Relaxed structures: I4/mcm Cr5B3(001) on Fm-3m Au(100)

4 cells of Cr5B3(001) on 13 of Au(100), with [010] along [015]; the film is strained by −3.0% and −3.0% in the plane and +2.2% along its normal. The learned potential PET-MAD placed the film on the substrate, for up to three pairs of terminations. DFT then relaxed up to 6 Å on each side of the interface, with the rest of the substrate held and the rest of the film rigid, and the same atoms of each slab alone.

The strained slab of I4/mcm Cr5B3(001) alone (72 B and 120 Cr atoms), relaxed in r2SCAN+rVV10:
192
Lattice="-8.722 -5.8147 0 5.8147 -8.722 0 0 0 28" pbc="T T F"
B -1.11 -10.326 6.769
B 3.251 -7.418 6.769
B -4.018 -5.965 6.769
B 0.343 -3.057 6.769
Cr -2.002 -12.025 7.552
Cr -4.58 -11.533 7.552
Cr 0.589 -11.217 7.552
Cr -2.81 -9.434 7.552
Cr 2.359 -9.118 7.552
Cr -0.219 -8.626 7.552
Cr 4.95 -8.31 7.552
Cr -4.909 -7.664 7.552
Cr -7.488 -7.172 7.552
Cr -2.318 -6.856 7.552
Cr 1.551 -6.527 7.552
Cr -5.717 -5.073 7.552
Cr -0.548 -4.757 7.552
Cr -3.127 -4.264 7.552
Cr 2.043 -3.949 7.552
Cr -1.356 -2.166 7.552
B -3.462 -12.624 8.948
B -0.502 -12.335 8.948
B -3.12 -10.934 8.948
B 0.899 -9.717 8.948
B 3.859 -9.428 8.948
B -6.37 -8.263 8.948
B -1.719 -8.316 8.948
B -3.409 -7.974 8.948
B 1.241 -8.027 8.948
B -6.027 -6.573 8.948
B -2.009 -5.356 8.948
B 2.642 -5.409 8.948
B 0.952 -5.067 8.948
B -4.627 -3.955 8.948
B -1.666 -3.666 8.948
B -0.266 -1.048 8.948
Cr -1.111 -10.325 8.951
Cr -4.745 -9.599 8.975
Cr 3.25 -7.418 8.951
Cr -0.384 -6.691 8.975
Cr -4.018 -5.965 8.951
Cr -7.652 -5.238 8.975
Cr 0.343 -3.057 8.951
Cr -3.291 -2.33 8.975
Cr -2.058 -12.031 10.46
Cr -4.524 -11.527 10.46
Cr 0.595 -11.273 10.46
Cr -2.817 -9.378 10.46
Cr 2.303 -9.124 10.46
Cr -0.163 -8.62 10.46
Cr 4.956 -8.366 10.46
Cr -4.966 -7.67 10.46
Cr -7.431 -7.166 10.46
Cr -2.312 -6.912 10.46
Cr 1.544 -6.471 10.46
Cr -5.724 -5.017 10.46
Cr -0.605 -4.763 10.46
Cr -3.07 -4.258 10.46
Cr 2.049 -4.005 10.46
Cr -1.363 -2.11 10.46
B -1.111 -10.325 11.475
B -4.745 -9.599 11.496
B 3.25 -7.418 11.475
B -0.384 -6.691 11.496
B -4.018 -5.965 11.475
B -7.652 -5.238 11.496
B 0.343 -3.057 11.475
B -3.291 -2.33 11.496
Cr -3.539 -13.022 12.524
Cr -0.9 -12.257 12.524
Cr -3.043 -10.537 12.524
Cr 0.822 -10.114 12.524
Cr 3.461 -9.35 12.524
Cr -6.447 -8.661 12.524
Cr -1.322 -8.394 12.524
Cr -3.807 -7.896 12.524
Cr 1.318 -7.629 12.524
Cr -5.95 -6.176 12.524
Cr -2.086 -5.753 12.524
Cr 3.039 -5.486 12.524
Cr 0.554 -4.989 12.524
Cr -4.229 -4.032 12.524
Cr -1.589 -3.268 12.524
Cr 0.132 -1.125 12.524
B -2.43 -11.95 14.001
B -4.153 -11.607 14.002
B 0.515 -11.644 14.002
Cr -1.109 -10.325 14.002
Cr -4.745 -9.599 14.002
B -2.735 -9.006 14.001
B 1.931 -9.043 14.001
B 0.208 -8.7 14.002
B 4.876 -8.737 14.002
B -5.337 -7.589 14.001
Cr 3.252 -7.418 14.002
B -2.392 -7.283 14.002
B -7.06 -7.246 14.002
Cr -0.383 -6.691 14.002
B 1.626 -6.099 14.001
Cr -4.017 -5.964 14.002
Cr -7.652 -5.238 14.002
B -0.976 -4.682 14.001
B -5.642 -4.645 14.001
B 1.969 -4.376 14.002
B -2.699 -4.339 14.002
Cr 0.344 -3.057 14.002
Cr -3.291 -2.33 14.002
B -1.281 -1.738 14.001
Cr -3.538 -13.019 15.48
Cr -0.898 -12.259 15.479
Cr -3.042 -10.537 15.479
Cr 0.823 -10.112 15.48
Cr 3.463 -9.352 15.479
Cr -6.446 -8.658 15.48
Cr -1.324 -8.393 15.479
Cr -3.805 -7.898 15.479
Cr 1.319 -7.63 15.479
Cr -5.95 -6.176 15.479
Cr -2.085 -5.751 15.48
Cr 3.037 -5.486 15.479
Cr 0.556 -4.991 15.479
Cr -4.231 -4.032 15.479
Cr -1.589 -3.268 15.479
Cr 0.13 -1.125 15.479
B -1.11 -10.325 16.518
B -4.744 -9.598 16.494
B 3.251 -7.418 16.518
B -0.383 -6.691 16.494
B -4.018 -5.964 16.518
B -7.651 -5.237 16.494
B 0.343 -3.057 16.518
B -3.29 -2.33 16.494
Cr -2.045 -12.035 17.538
Cr -4.537 -11.523 17.538
Cr 0.599 -11.26 17.537
Cr -2.821 -9.391 17.539
Cr 2.316 -9.128 17.538
Cr -0.175 -8.615 17.538
Cr 4.96 -8.353 17.537
Cr -4.952 -7.674 17.538
Cr -7.444 -7.162 17.538
Cr -2.308 -6.899 17.537
Cr 1.54 -6.483 17.539
Cr -5.728 -5.03 17.539
Cr -0.591 -4.767 17.538
Cr -3.083 -4.254 17.538
Cr 2.053 -3.992 17.537
Cr -1.367 -2.122 17.539
B -3.463 -12.63 19.031
B -0.507 -12.333 19.032
B -3.118 -10.93 19.031
Cr -1.11 -10.325 18.994
B 0.898 -9.722 19.031
B 3.854 -9.425 19.032
B -6.37 -8.268 19.031
B -1.714 -8.316 19.03
B -3.415 -7.972 19.032
B 1.243 -8.023 19.031
Cr 3.251 -7.418 18.994
B -6.026 -6.569 19.031
Cr -4.017 -5.964 18.994
B -2.01 -5.361 19.031
B 2.647 -5.408 19.03
B 0.946 -5.064 19.032
B -4.622 -3.954 19.03
B -1.665 -3.662 19.031
Cr 0.344 -3.057 18.994
B -0.261 -1.047 19.03
Cr -4.743 -9.598 19.066
Cr -0.382 -6.691 19.066
Cr -7.65 -5.237 19.066
Cr -3.289 -2.33 19.066
Cr -2.024 -12.02 20.454
Cr -4.562 -11.54 20.452
Cr 0.582 -11.238 20.455
Cr -2.803 -9.415 20.453
Cr 2.337 -9.113 20.454
Cr -0.201 -8.632 20.452
Cr 4.943 -8.33 20.455
Cr -4.931 -7.659 20.454
Cr -7.469 -7.179 20.452
Cr -2.326 -6.877 20.455
Cr 1.558 -6.507 20.453
Cr -5.71 -5.054 20.453
Cr -0.57 -4.752 20.454
Cr -3.108 -4.271 20.452
Cr 2.035 -3.969 20.455
Cr -1.349 -2.146 20.453
B -1.112 -10.327 21.186
B 3.249 -7.42 21.186
B -4.019 -5.966 21.186
B 0.342 -3.059 21.186

The interface (78 Au, 72 B and 120 Cr atoms), relaxed in r2SCAN+rVV10:
270
Lattice="-8.722 -5.8147 0 5.8147 -8.722 0 0 0 40.32" pbc="T T F"
Au -1.451 -13.089 7.297
Au -4.358 -10.182 7.297
Au -1.451 -10.182 7.297
Au 1.456 -10.182 7.297
Au -7.266 -7.274 7.297
Au -4.358 -7.274 7.297
Au -1.451 -7.274 7.297
Au 1.456 -7.274 7.297
Au 4.364 -7.274 7.297
Au -4.358 -4.367 7.297
Au -1.451 -4.367 7.297
Au 1.456 -4.367 7.297
Au -1.451 -1.46 7.297
Au -2.906 -11.637 9.334
Au 0.001 -11.637 9.334
Au -5.814 -8.729 9.334
Au -2.906 -8.729 9.334
Au 0.001 -8.729 9.334
Au 2.908 -8.729 9.334
Au -5.814 -5.822 9.334
Au -2.906 -5.822 9.334
Au 0.001 -5.822 9.334
Au 2.908 -5.822 9.334
Au -2.906 -2.915 9.334
Au 0.001 -2.915 9.334
Au 0.001 -0.007 9.334
Au -1.447 -13.08 11.402
Au -4.354 -10.173 11.402
Au -1.447 -10.173 11.402
Au 1.46 -10.173 11.402
Au -7.262 -7.265 11.402
Au -4.354 -7.265 11.402
Au -1.447 -7.265 11.402
Au 1.46 -7.265 11.402
Au 4.368 -7.265 11.402
Au -4.354 -4.358 11.402
Au -1.447 -4.358 11.402
Au 1.46 -4.358 11.402
Au -1.447 -1.451 11.402
Au -2.897 -5.814 13.43
Au 0.01 -5.805 13.431
Au -2.906 -2.909 13.432
Au -0.001 -2.898 13.433
Au -2.902 -11.624 13.519
Au -0.015 -11.587 13.463
Au -5.818 -8.726 13.457
Au -2.942 -8.735 13.462
Au -0.005 -8.711 13.457
Au 2.92 -8.725 13.457
Au -8.679 -5.79 13.462
Au -5.804 -5.801 13.456
Au 2.931 -5.85 13.462
Au -1.318 -13.038 15.55
Au -4.492 -10.209 15.544
Au 1.459 -10.163 15.524
Au -1.492 -10.035 15.548
Au 4.401 -7.395 15.546
Au -7.254 -7.267 15.525
Au -4.372 -7.258 15.524
Au 1.45 -7.281 15.525
Au -1.476 -7.205 15.451
Au 1.401 -4.383 15.451
Au -4.303 -4.335 15.452
Au -1.428 -1.501 15.453
Au -1.451 -4.353 15.584
Au -2.909 -11.623 17.436
Au 3.045 -9.18 17.638
Au -6.291 -8.86 17.64
Au -0.15 -8.245 17.641
Au -5.354 -5.667 17.64
Au -0.09 -11.074 17.704
Au -3.463 -8.802 17.702
Au 2.989 -6.35 17.698
Au -2.6 -6.037 17.744
Au -8.184 -5.725 17.701
Au 0.222 -5.493 17.745
Au -3.142 -3.214 17.747
Au -0.323 -2.674 17.748
B 1.444 -8.72 19.222
B -2.108 -8.031 19.232
B -5.826 -7.265 19.222
B 2.208 -5.002 19.231
B -1.464 -4.358 19.168
B -5.138 -3.715 19.231
B -0.821 -0.685 19.23
B -2.92 -11.627 19.509
Cr 1.591 -10.661 20.044
Cr -3.884 -7.118 20.042
Cr 1.296 -6.779 20.043
Cr 0.955 -1.598 20.044
Cr -5.612 -9.164 20.139
Cr -0.455 -8.934 20.138
Cr 3.341 -8.506 20.14
Cr -1.26 -6.292 20.07
Cr -6.041 -5.368 20.138
Cr -3.398 -4.562 20.07
Cr 0.469 -4.154 20.072
Cr -1.669 -2.425 20.072
Cr -2.775 -13.551 20.18
Cr -0.995 -11.483 20.179
Cr -3.062 -9.703 20.179
Cr 3.88 -5.956 20.18
B 3.047 -10.055 21.514
B -0.162 -7.384 21.513
B -2.788 -5.994 21.503
B -4.49 -5.661 21.513
B 0.171 -5.682 21.503
Cr -1.465 -4.359 21.506
B 1.561 -3.056 21.514
B -3.1 -3.036 21.504
B -0.142 -2.723 21.504
B -1.303 -12.972 21.572
B 0.128 -10.361 21.554
B -4.534 -10.282 21.573
B -1.573 -10.011 21.572
Cr 1.442 -8.72 21.569
B -4.184 -8.58 21.554
Cr -2.173 -7.993 21.565
B 4.458 -7.428 21.573
Cr -5.826 -7.266 21.568
B 2.757 -7.078 21.555
B -7.467 -5.951 21.555
Cr 2.17 -5.067 21.566
Cr -5.099 -3.65 21.565
Cr -0.756 -0.724 21.566
Cr -2.919 -11.627 21.689
Cr 1.668 -10.662 23.032
Cr -5.606 -9.189 23.041
Cr -0.481 -8.939 23.041
Cr 3.365 -8.5 23.041
Cr -3.884 -7.04 23.032
Cr 1.216 -6.778 23.032
Cr -1.236 -6.283 23.014
Cr -6.045 -5.343 23.041
Cr -3.389 -4.587 23.014
Cr 0.46 -4.13 23.014
Cr -1.693 -2.434 23.015
Cr 0.954 -1.677 23.032
Cr -2.7 -13.577 23.064
Cr -0.969 -11.409 23.064
Cr -3.137 -9.677 23.064
Cr 3.853 -6.03 23.064
B -2.919 -11.627 24.073
B 1.442 -8.72 24.071
B -2.182 -7.98 24.071
B -5.826 -7.266 24.071
B 2.156 -5.075 24.071
B -1.465 -4.359 24.064
B -5.086 -3.642 24.071
B -0.748 -0.737 24.071
Cr -1.217 -12.565 25.107
Cr -4.621 -10.689 25.107
Cr 0.504 -10.422 25.107
Cr -1.98 -9.925 25.107
Cr 3.145 -9.658 25.107
Cr -4.124 -8.204 25.107
Cr -0.26 -7.782 25.107
Cr 4.865 -7.515 25.107
Cr 2.381 -7.017 25.107
Cr -7.528 -6.328 25.107
Cr -2.403 -6.061 25.107
Cr -4.888 -5.564 25.107
Cr 0.237 -5.296 25.107
Cr -3.167 -3.421 25.107
Cr 1.958 -3.154 25.107
Cr -0.527 -2.656 25.107
B -2.325 -13.634 26.584
Cr -2.918 -11.626 26.585
B -0.911 -11.035 26.585
B 2.036 -10.726 26.584
B -3.511 -9.619 26.585
B -5.232 -9.273 26.584
B -0.564 -9.312 26.584
Cr 1.443 -8.719 26.585
B 3.45 -8.128 26.585
Cr -2.192 -7.992 26.584
Cr -5.825 -7.265 26.585
B -3.818 -6.674 26.585
B 0.85 -6.712 26.585
B -0.872 -6.365 26.584
B 3.796 -6.405 26.584
B -6.418 -5.258 26.585
Cr 2.169 -5.085 26.584
B -3.472 -4.951 26.584
Cr -1.464 -4.357 26.585
B 0.543 -3.767 26.585
Cr -5.099 -3.631 26.584
B -2.057 -2.351 26.585
B 0.889 -2.044 26.584
Cr -0.738 -0.724 26.584
Cr -1.217 -12.567 28.062
Cr -4.622 -10.687 28.062
Cr 0.504 -10.421 28.062
Cr -1.978 -9.924 28.062
Cr 3.144 -9.66 28.062
Cr -4.124 -8.206 28.062
Cr -0.261 -7.78 28.062
Cr 4.865 -7.514 28.062
Cr 2.383 -7.017 28.062
Cr -7.529 -6.326 28.062
Cr -2.403 -6.061 28.062
Cr -4.885 -5.563 28.062
Cr 0.237 -5.299 28.062
Cr -3.168 -3.418 28.062
Cr 1.958 -3.153 28.062
Cr -0.524 -2.656 28.062
B -2.918 -11.627 29.076
B 1.443 -8.719 29.076
B -2.191 -7.992 29.077
B -5.825 -7.266 29.076
B 2.17 -5.085 29.077
B -1.464 -4.358 29.076
B -5.099 -3.631 29.077
B -0.738 -0.724 29.077
Cr -2.718 -13.557 30.119
Cr -0.988 -11.425 30.118
Cr 1.643 -10.65 30.119
Cr -3.119 -9.697 30.117
Cr -5.625 -9.196 30.119
Cr -0.487 -8.92 30.118
Cr 3.373 -8.518 30.118
Cr -3.895 -7.064 30.118
Cr 1.242 -6.79 30.117
Cr -1.264 -6.289 30.119
Cr 3.874 -6.013 30.118
Cr -6.026 -5.336 30.117
Cr -3.394 -4.559 30.118
Cr 0.466 -4.157 30.118
Cr -1.665 -2.429 30.117
Cr 0.967 -1.652 30.118
B -1.292 -12.957 31.602
B -4.541 -10.296 31.604
B 0.111 -10.342 31.605
B -1.586 -10.002 31.602
B 3.069 -10.049 31.602
B -4.2 -8.595 31.602
B -0.18 -7.388 31.604
B 4.473 -7.435 31.605
B 2.775 -7.095 31.602
B -2.796 -5.981 31.605
B -7.448 -5.935 31.604
B 0.161 -5.688 31.602
B -4.494 -5.641 31.602
B 1.565 -3.074 31.605
B -3.087 -3.027 31.604
B -0.133 -2.734 31.602
Cr -2.917 -11.627 31.715
Cr 1.444 -8.719 31.715
Cr -2.189 -7.991 31.715
Cr -5.824 -7.265 31.715
Cr 2.172 -5.083 31.715
Cr -1.464 -4.358 31.715
Cr -5.096 -3.63 31.715
Cr -0.735 -0.722 31.715
Cr -2.707 -13.557 33.015
Cr -0.99 -11.417 33.016
Cr 1.654 -10.65 33.015
Cr -3.128 -9.694 33.016
Cr -5.614 -9.196 33.015
Cr -0.492 -8.929 33.016
Cr 3.371 -8.51 33.016
Cr -3.897 -7.056 33.016
Cr 1.233 -6.786 33.016
Cr -1.253 -6.289 33.015
Cr 3.869 -6.022 33.016
Cr -6.036 -5.332 33.016
Cr -3.399 -4.568 33.016
Cr 0.464 -4.149 33.016
Cr -1.675 -2.425 33.016
Cr 0.962 -1.661 33.016

The strained slab of I4/mcm Cr5B3(001) alone (72 B and 120 Cr atoms), relaxed in r2SCAN+rVV10:
192
Lattice="-8.722 -5.8147 0 5.8147 -8.722 0 0 0 26.88" pbc="T T F"
B -2.921 -11.628 6.606
B 1.44 -8.72 6.606
B -2.194 -7.993 6.606
B -5.828 -7.267 6.606
B 2.167 -5.086 6.606
B -1.467 -4.359 6.606
B -5.101 -3.632 6.606
B -0.74 -0.725 6.606
Cr -2.756 -13.55 7.312
Cr -0.998 -11.463 7.312
Cr 1.605 -10.643 7.312
Cr -3.085 -9.705 7.312
Cr -5.664 -9.189 7.312
Cr -0.482 -8.884 7.312
Cr 3.363 -8.556 7.312
Cr -3.905 -7.102 7.312
Cr 1.276 -6.798 7.312
Cr -1.303 -6.282 7.312
Cr 3.879 -5.977 7.312
Cr -5.992 -5.344 7.312
Cr -3.39 -4.523 7.312
Cr 0.456 -4.195 7.312
Cr -1.631 -2.437 7.312
Cr 0.971 -1.616 7.312
B -1.297 -12.958 8.744
B -4.544 -10.297 8.744
B 0.11 -10.344 8.744
B 3.064 -10.051 8.744
B -1.59 -10.004 8.744
B -4.204 -8.597 8.744
B -0.183 -7.39 8.744
B 4.471 -7.437 8.744
B 2.771 -7.096 8.744
B -2.797 -5.983 8.744
B -7.452 -5.936 8.744
B 0.157 -5.689 8.744
B -4.498 -5.643 8.744
B 1.564 -3.076 8.744
B -3.091 -3.029 8.744
B -0.137 -2.736 8.744
Cr -2.921 -11.628 8.824
Cr 1.44 -8.72 8.824
Cr -2.194 -7.993 8.824
Cr -5.828 -7.266 8.824
Cr 2.167 -5.086 8.824
Cr -1.467 -4.359 8.824
Cr -5.101 -3.632 8.824
Cr -0.74 -0.725 8.824
Cr -2.692 -13.563 10.259
Cr -0.985 -11.399 10.259
Cr 1.669 -10.656 10.259
Cr -3.149 -9.692 10.26
Cr -5.6 -9.202 10.259
Cr -0.495 -8.949 10.26
Cr 3.376 -8.492 10.259
Cr -3.893 -7.038 10.259
Cr 1.212 -6.785 10.26
Cr -1.239 -6.295 10.259
Cr 3.866 -6.041 10.26
Cr -6.056 -5.331 10.26
Cr -3.402 -4.588 10.26
Cr 0.468 -4.131 10.259
Cr -1.695 -2.424 10.26
Cr 0.959 -1.68 10.26
B -2.921 -11.628 11.291
B 1.44 -8.72 11.291
B -2.194 -7.993 11.291
B -5.828 -7.266 11.291
B 2.167 -5.086 11.291
B -1.467 -4.359 11.291
B -5.101 -3.632 11.291
B -0.74 -0.725 11.291
Cr -1.219 -12.566 12.324
Cr -4.623 -10.69 12.325
Cr 0.502 -10.423 12.325
Cr -1.982 -9.925 12.325
Cr 3.143 -9.658 12.324
Cr -4.126 -8.204 12.324
Cr -0.262 -7.783 12.325
Cr 4.863 -7.515 12.325
Cr 2.378 -7.018 12.325
Cr -7.53 -6.329 12.325
Cr -2.405 -6.062 12.325
Cr -4.89 -5.564 12.325
Cr 0.235 -5.297 12.324
Cr -3.169 -3.422 12.325
Cr 1.956 -3.154 12.325
Cr -0.529 -2.657 12.325
B -2.327 -13.634 13.801
Cr -2.92 -11.627 13.802
B -0.913 -11.036 13.802
B 2.034 -10.727 13.801
B -3.513 -9.62 13.802
B -5.235 -9.273 13.801
B -0.567 -9.313 13.801
Cr 1.441 -8.719 13.802
B 3.448 -8.128 13.802
Cr -2.194 -7.993 13.802
Cr -5.827 -7.266 13.802
B -3.82 -6.675 13.802
B 0.848 -6.713 13.802
B -0.874 -6.366 13.801
B 3.794 -6.406 13.801
B -6.42 -5.259 13.802
Cr 2.167 -5.086 13.802
B -3.474 -4.952 13.801
Cr -1.466 -4.358 13.802
B 0.541 -3.767 13.802
Cr -5.101 -3.632 13.802
B -2.059 -2.352 13.802
B 0.887 -2.045 13.801
Cr -0.74 -0.725 13.802
Cr -1.219 -12.568 15.28
Cr -4.624 -10.688 15.279
Cr 0.502 -10.422 15.28
Cr -1.98 -9.925 15.28
Cr 3.142 -9.66 15.28
Cr -4.126 -8.207 15.28
Cr -0.263 -7.78 15.279
Cr 4.863 -7.515 15.28
Cr 2.381 -7.018 15.28
Cr -7.531 -6.327 15.279
Cr -2.405 -6.061 15.28
Cr -4.887 -5.564 15.28
Cr 0.235 -5.299 15.28
Cr -3.17 -3.419 15.279
Cr 1.956 -3.154 15.28
Cr -0.526 -2.657 15.28
B -2.92 -11.627 16.294
B 1.441 -8.72 16.294
B -2.193 -7.993 16.295
B -5.827 -7.266 16.294
B 2.168 -5.085 16.295
B -1.466 -4.359 16.294
B -5.101 -3.632 16.295
B -0.74 -0.725 16.295
Cr -2.72 -13.558 17.337
Cr -0.99 -11.426 17.335
Cr 1.641 -10.65 17.337
Cr -3.121 -9.698 17.335
Cr -5.627 -9.197 17.337
Cr -0.489 -8.921 17.335
Cr 3.371 -8.519 17.335
Cr -3.897 -7.065 17.335
Cr 1.24 -6.79 17.335
Cr -1.266 -6.289 17.337
Cr 3.872 -6.013 17.335
Cr -6.028 -5.337 17.335
Cr -3.396 -4.56 17.335
Cr 0.463 -4.158 17.335
Cr -1.667 -2.429 17.335
Cr 0.965 -1.653 17.335
B -1.295 -12.957 18.819
B -4.543 -10.297 18.822
B 0.109 -10.343 18.823
B -1.588 -10.003 18.82
B 3.066 -10.05 18.819
B -4.202 -8.596 18.819
B -0.182 -7.389 18.822
B 4.47 -7.436 18.823
B 2.773 -7.096 18.82
B -2.798 -5.982 18.823
B -7.45 -5.936 18.822
B 0.159 -5.689 18.819
B -4.496 -5.642 18.82
B 1.563 -3.075 18.823
B -3.089 -3.028 18.822
B -0.135 -2.735 18.82
Cr -2.919 -11.627 18.933
Cr 1.442 -8.72 18.933
Cr -2.191 -7.991 18.933
Cr -5.827 -7.266 18.933
Cr 2.17 -5.084 18.933
Cr -1.466 -4.359 18.933
Cr -5.098 -3.63 18.933
Cr -0.737 -0.723 18.933
Cr -2.709 -13.558 20.233
Cr -0.992 -11.418 20.233
Cr 1.652 -10.651 20.233
Cr -3.13 -9.694 20.233
Cr -5.616 -9.197 20.233
Cr -0.494 -8.93 20.234
Cr 3.369 -8.511 20.233
Cr -3.899 -7.057 20.233
Cr 1.231 -6.787 20.233
Cr -1.255 -6.29 20.233
Cr 3.867 -6.022 20.234
Cr -6.038 -5.333 20.233
Cr -3.401 -4.569 20.234
Cr 0.462 -4.15 20.233
Cr -1.677 -2.426 20.233
Cr 0.96 -1.661 20.234
